Relaxed surfaces of Ir3Ti2 (I4/mmm)

Miller indices refer to the conventional cell with roughly a = 2.9 Å, c = 17.8 Å. A slab's termination, or an adsorbate's site, needn't be the most stable one. Unless it was free, the lattice is the bulk crystal's, which may come from another functional.

A (001) slab (Ir3Ti2), relaxed in r2SCAN:
5
Lattice="2.9075 0 0 0 2.9075 0 0 0 21.4403" pbc="T T F"
Ir 0 0 7.43
Ti 1.454 1.454 8.924
Ir 0 0 10.72
Ti 1.454 1.454 12.517
Ir 0 0 14.01

A (001) slab with F added as an adsorbate (FIr15Ti10), relaxed in r2SCAN with the first 15 atoms held:
26
Lattice="2.9075 5.815 0 -5.815 2.9075 0 0 0 21.4403" pbc="T T F"
Ir 0 0 6.18
Ir -2.907 2.907 6.18
Ir 0 2.907 6.18
Ir -2.907 5.815 6.18
Ir 0 5.815 6.18
Ti -1.454 1.454 7.674
Ti -4.361 4.361 7.674
Ti -1.454 4.361 7.674
Ti 1.454 4.361 7.674
Ti -1.454 7.269 7.674
Ir 0 0 9.47
Ir -2.907 2.907 9.47
Ir 0 2.907 9.47
Ir -2.907 5.815 9.47
Ir 0 5.815 9.47
Ti -1.448 1.432 11.237
Ti -4.368 4.382 11.237
Ti -1.433 4.367 11.237
Ti -1.475 7.262 11.237
Ti 1.454 4.361 11.281
Ir -2.906 2.908 12.684
Ir -0.012 0.01 12.76
Ir 0.013 2.897 12.76
Ir -2.897 5.828 12.76
Ir -0.01 5.803 12.76
F -2.905 2.909 14.623

A (001) slab with F added as an adsorbate (FIr15Ti10), relaxed in r2SCAN with the first 15 atoms held:
26
Lattice="2.9075 5.815 0 -5.815 2.9075 0 0 0 21.4403" pbc="T T F"
Ir 0 0 6.18
Ir -2.907 2.907 6.18
Ir 0 2.907 6.18
Ir -2.907 5.815 6.18
Ir 0 5.815 6.18
Ti -1.454 1.454 7.674
Ti -4.361 4.361 7.674
Ti -1.454 4.361 7.674
Ti 1.454 4.361 7.674
Ti -1.454 7.269 7.674
Ir 0 0 9.47
Ir -2.907 2.907 9.47
Ir 0 2.907 9.47
Ir -2.907 5.815 9.47
Ir 0 5.815 9.47
Ti -1.464 1.453 11.24
Ti -4.35 4.358 11.24
Ti -1.431 4.358 11.27
Ti 1.454 4.358 11.271
Ti -1.475 7.266 11.269
Ir -0.006 0.021 12.791
Ir -2.906 2.91 12.754
Ir 0.009 2.897 12.793
Ir -2.903 5.796 12.763
Ir -0.004 5.84 12.764
F 0.005 1.452 14.444
